Relaxed surfaces of Ca3C3Se (P-6m2)

Miller indices refer to the conventional cell with roughly a = 4.1 Å, c = 9.3 Å. A slab's termination, or an adsorbate's site, needn't be the most stable one. Unless it was free, the lattice is the bulk crystal's, which may come from another functional.

A (10-10) slab (12 C, 12 Ca and 4 Se atoms), relaxed in r2SCAN with the first 12 atoms held:
28
Lattice="4.0761 0 0 0 9.2359 0 0 0 29.1402" pbc="T T F"
Ca 0 2.819 12.217
Ca 0 6.417 12.217
C 2.038 0 13.393
C 2.038 1.329 13.393
C 2.038 7.907 13.393
Ca 0 0 14.57
Se 0 4.618 14.57
Ca 2.038 2.819 15.747
Ca 2.038 6.417 15.747
C 0 0 16.923
C 0 1.329 16.923
C 0 7.907 16.923
Se 0 4.618 7.727
Ca 2.038 2.879 8.808
Ca 2.038 6.357 8.808
C 0 0 9.755
C 0 1.32 9.932
C 0 7.916 9.932
Ca 2.038 0 10.983
Se 2.038 4.618 11.193
Ca 2.038 0 18.061
Se 2.038 4.618 18.327
Ca 0 2.675 19.205
Ca 0 6.561 19.205
C 2.038 0 20.392
C 2.038 1.328 20.356
C 2.038 7.908 20.356
Ca 0 0 21.662

A (11-22) slab (18 C, 18 Ca and 6 Se atoms), relaxed in r2SCAN:
42
Lattice="7.0601 0 0 0 10.0954 0 0 0 25.7953" pbc="T T F"
Ca 1.779 2.549 7.893
Se 6.982 4.479 8.15
Ca 4.05 8.871 8.072
C 1.862 8.27 8.197
C 1.465 9.515 8.353
C 0.86 0.55 8.761
Ca 2.285 6.012 9.195
Ca 5.954 1.812 9.649
Se 3.513 3.42 9.934
Ca 7.048 8.424 9.862
C 4.681 7.26 9.972
C 4.69 8.545 10.299
C 4.716 9.856 10.486
Ca 5.868 5.137 10.768
Ca 2.305 0.854 11.122
C 1.13 6.386 11.471
C 1.066 7.654 11.873
Se 0.012 2.672 12.09
Ca 3.407 7.646 12.086
C 1.045 8.892 12.337
Ca 2.377 4.227 12.761
Ca 5.907 0.109 13.035
C 4.575 5.539 13.458
Se 3.543 1.663 13.706
Ca 6.937 6.785 13.709
C 4.596 6.777 13.923
C 4.661 8.044 14.324
Ca 5.835 3.481 14.673
Ca 2.338 9.293 15.028
C 1.186 4.575 15.309
C 1.16 5.886 15.496
C 1.151 7.171 15.823
Se 7.043 0.915 15.862
Ca 3.517 6.007 15.934
Ca 2.424 2.524 16.147
Ca 5.815 8.419 16.6
C 4.39 3.785 17.034
C 4.995 4.915 17.442
C 5.392 6.161 17.599
Se 3.451 9.951 17.646
Ca 0.52 5.56 17.723
Ca 5.309 1.786 17.903

A (10-10) slab (12 C, 12 Ca and 4 Se atoms), relaxed in r2SCAN with the first 9 atoms held:
28
Lattice="4.0761 0 0 0 9.2359 0 0 0 27.9635" pbc="T T F"
Ca 0 2.819 12.217
Ca 0 6.417 12.217
C 2.038 0 13.393
C 2.038 1.329 13.393
C 2.038 7.907 13.393
Ca 0 0 14.57
Se 0 4.618 14.57
Ca 2.038 2.819 15.747
Ca 2.038 6.417 15.747
Ca 0 0 7.403
Se 0 4.618 7.594
Ca 2.038 2.939 8.792
Ca 2.038 6.297 8.792
C 0 0 9.783
C 0 1.328 9.772
C 0 7.908 9.772
Ca 2.038 0 10.999
Se 2.038 4.618 11.15
C 0 0 16.88
C 0 1.327 16.861
C 0 7.909 16.861
Ca 2.038 0 18.029
Se 2.038 4.618 18.266
Ca 0 2.641 19.276
Ca 0 6.595 19.276
C 2.038 1.299 20.167
C 2.038 7.937 20.167
C 2.038 0 20.387

A (10-11) slab (24 C, 24 Ca and 8 Se atoms), relaxed in r2SCAN with the first 22 atoms held:
56
Lattice="8.1523 0 0 2.0381 9.8875 0 0 0 28.2096" pbc="T T F"
Se 4.076 1.793 12.364
Se 8.152 1.793 12.364
C 2.038 5.285 12.439
C 6.114 5.285 12.439
Ca 4.076 9.58 12.82
Ca 8.152 9.58 12.82
C 2.038 6.527 12.913
C 6.114 6.527 12.913
C 2.038 7.768 13.387
C 6.114 7.768 13.387
Ca 4.076 6.107 14.012
Ca 8.152 6.107 14.012
Ca 2.038 3.053 14.105
Ca 6.114 3.053 14.105
Se 2.038 0.533 15.661
Se 6.114 0.533 15.661
C 4.076 4.025 15.736
C 8.152 4.025 15.736
Ca 2.038 8.32 16.118
Ca 6.114 8.32 16.118
C 4.076 5.266 16.21
C 8.152 5.266 16.21
Ca 2.041 5.542 8.044
Se 2.038 2.958 8.999
Se 6.105 2.956 9.073
C 3.856 6.576 9.342
C 8.372 6.566 9.342
Ca 4.115 0.886 9.645
Ca 8.094 0.963 9.599
C 4.007 7.872 9.556
C 8.224 7.86 9.555
C 4.117 9.074 10.12
C 8.12 9.063 10.12
Ca 6.113 7.199 10.498
Ca 4.111 4.288 10.736
Ca 8.114 4.301 10.734
Ca 2.04 7.559 10.796
C 4.077 6.504 16.696
C 8.154 6.506 16.683
Ca 2.044 4.815 17.239
Ca 6.109 4.727 17.255
Ca 3.966 1.765 17.444
Ca 8.255 1.769 17.437
C 2.034 2.911 18.928
Se 2.042 9.097 19.063
Se 6.11 9.091 19.074
Ca 8.162 6.98 19.185
C 6.141 2.732 19.269
Ca 4.069 7.075 19.255
C 6.132 4.044 19.54
C 2.051 4.119 19.464
C 6.113 5.328 19.806
C 2.062 5.348 19.986
Ca 6.112 0.565 20.266
Ca 8.222 3.677 20.694
Ca 4.046 3.756 20.707

A (10-11) slab (24 C, 24 Ca and 8 Se atoms), relaxed in r2SCAN with the first 22 atoms held:
56
Lattice="8.1523 0 0 2.0381 9.8875 0 0 0 28.2096" pbc="T T F"
Se 4.076 1.793 12.364
Se 8.152 1.793 12.364
C 2.038 5.285 12.439
C 6.114 5.285 12.439
Ca 4.076 9.58 12.82
Ca 8.152 9.58 12.82
C 2.038 6.527 12.913
C 6.114 6.527 12.913
C 2.038 7.768 13.387
C 6.114 7.768 13.387
Ca 4.076 6.107 14.012
Ca 8.152 6.107 14.012
Ca 2.038 3.053 14.105
Ca 6.114 3.053 14.105
Se 2.038 0.533 15.661
Se 6.114 0.533 15.661
C 4.076 4.025 15.736
C 8.152 4.025 15.736
Ca 2.038 8.32 16.118
Ca 6.114 8.32 16.118
C 4.076 5.266 16.21
C 8.152 5.266 16.21
Ca 2.041 5.536 8.035
Se 2.036 2.955 9.001
Se 6.105 2.955 9.07
C 3.855 6.572 9.329
C 8.375 6.564 9.327
Ca 4.116 0.892 9.643
Ca 8.092 0.962 9.602
C 4.006 7.866 9.55
C 8.226 7.856 9.552
C 4.122 9.066 10.117
C 8.116 9.056 10.121
Ca 6.113 7.204 10.498
Ca 4.111 4.285 10.74
Ca 8.113 4.297 10.738
Ca 2.04 7.552 10.797
C 4.082 6.506 16.69
C 8.159 6.507 16.682
Ca 6.111 4.73 17.252
Ca 2.043 4.815 17.259
Ca 8.241 1.764 17.43
Ca 3.966 1.771 17.47
C 1.902 2.898 18.919
Se 2.039 9.093 19.074
Se 6.118 9.077 19.07
C 6.045 2.72 19.219
Ca 8.174 6.983 19.18
Ca 4.076 7.077 19.247
C 6.157 4.016 19.516
C 2.115 4.076 19.477
C 6.261 5.293 19.813
C 2.253 5.309 19.978
Ca 6.099 0.573 20.279
Ca 8.245 3.657 20.668
Ca 4.138 3.844 20.801

A (20-21) slab (18 C, 18 Ca and 6 Se atoms), relaxed in r2SCAN with the first 20 atoms held:
42
Lattice="4.0761 0 0 2.0381 18.8061 0 0 0 26.529" pbc="T T F"
C 4.076 17.702 10.929
Ca 4.076 5.419 10.977
C 2.038 0.201 11.178
Se 2.038 12.945 11.218
Ca 4.076 10.957 12.036
Ca 2.038 17.481 12.084
C 2.038 6.662 12.413
C 2.038 7.967 12.662
Ca 4.076 14.491 12.711
C 2.038 9.273 12.912
Se 4.076 3.211 12.951
Ca 2.038 1.223 13.769
Ca 4.076 7.747 13.818
C 2.038 15.734 14.146
Ca 2.038 4.756 14.445
C 2.038 17.039 14.396
C 2.038 18.344 14.645
Se 4.076 12.282 14.685
Ca 2.038 10.295 15.503
Ca 4.076 16.818 15.552
Se 4.076 13.656 7.879
Ca 2.038 6.173 7.991
Ca 2.038 11.74 8.608
C 4.076 7.297 8.877
C 4.076 8.642 9.022
Se 2.038 3.805 9.411
Ca 2.038 15.134 9.366
C 4.076 9.889 9.45
Ca 2.038 8.562 10.344
Ca 4.076 1.795 10.442
C 4.076 16.374 10.883
C 4.076 6.19 15.846
Ca 2.038 14.008 16.05
C 4.076 7.515 16.177
C 4.076 8.814 16.33
Se 2.038 2.637 16.509
Ca 4.076 0.747 17.012
Ca 2.038 6.48 17.156
C 4.076 15.067 17.46
C 4.076 16.334 17.834
C 4.076 17.644 18.134
Ca 2.038 16.452 19.017

A (10-12) slab (12 C, 12 Ca and 4 Se atoms), relaxed in r2SCAN with the first 14 atoms held:
28
Lattice="4.0761 0 0 0 11.6253 0 0 0 25.1754" pbc="T T F"
C 2.038 2.709 10.315
C 2.038 3.765 11.122
Ca 2.038 0.096 11.279
C 2.038 4.82 11.929
Ca 0 6.719 11.899
Ca 0 3.05 12.056
Se 2.038 8.863 12.056
C 0 0.565 13.119
C 0 1.621 13.926
Ca 0 9.577 14.084
C 0 2.677 14.733
Ca 2.038 4.575 14.703
Ca 2.038 0.906 14.861
Se 0 6.719 14.861
C 0 4.715 8.029
C 0 5.984 8.359
Ca 0 2.344 8.693
C 0 7.121 9.073
Ca 2.038 8.846 9.121
Se 0 11.101 9.19
Ca 2.038 5.288 9.253
C 2.038 9.919 16.114
Ca 2.038 7.397 16.714
C 2.038 11.085 16.759
C 2.038 0.612 17.425
Ca 0 2.718 17.352
Se 2.038 4.66 17.609
Ca 0 10.708 17.954

A (20-23) slab (21 C, 21 Ca and 7 Se atoms), relaxed in r2SCAN with the first 19 atoms held:
49
Lattice="4.0761 0 0 2.0381 21.2922 0 0 0 26.12" pbc="T T F"
Ca 2.038 6.257 10.954
C 2.038 16.61 11.464
Se 4.076 0.495 11.719
Ca 4.076 19.641 11.846
Ca 2.038 12.994 12.104
C 2.038 17.763 12.125
C 2.038 3.933 12.335
Ca 4.076 16.025 12.485
C 2.038 5.086 12.995
Se 2.038 10.263 13.251
Ca 4.076 8.117 13.377
Ca 2.038 1.47 13.635
C 2.038 6.239 13.656
C 4.076 13.702 13.866
Ca 4.076 4.501 14.016
C 4.076 14.855 14.527
Se 4.076 20.031 14.782
Ca 2.038 17.886 14.908
Ca 4.076 11.238 15.166
Ca 2.038 4.904 7.962
C 4.076 17.097 8.267
C 4.076 18.397 8.424
Se 2.038 2.237 8.577
Ca 2.038 21.272 8.829
C 4.076 19.625 8.976
C 4.076 5.675 9.19
Ca 4.076 14.854 9.282
Ca 2.038 17.823 9.4
C 4.076 6.904 9.761
Se 4.076 12.018 10.051
Ca 2.038 9.862 10.418
Ca 4.076 3.172 10.59
C 4.076 7.949 10.562
C 2.038 15.424 10.856
C 4.076 16.032 15.143
C 4.076 2.057 15.573
Ca 2.038 14.302 15.562
C 4.076 3.289 16.077
Ca 2.038 6.605 16.259
Se 4.076 8.516 16.302
Ca 2.038 20.903 16.53
C 4.076 4.512 16.604
C 2.038 12.148 16.956
Ca 2.038 3.093 17.304
C 2.038 13.312 17.668
Se 2.038 18.369 17.776
Ca 4.076 16.323 17.892
C 2.038 14.493 18.226
Ca 4.076 12.233 18.352
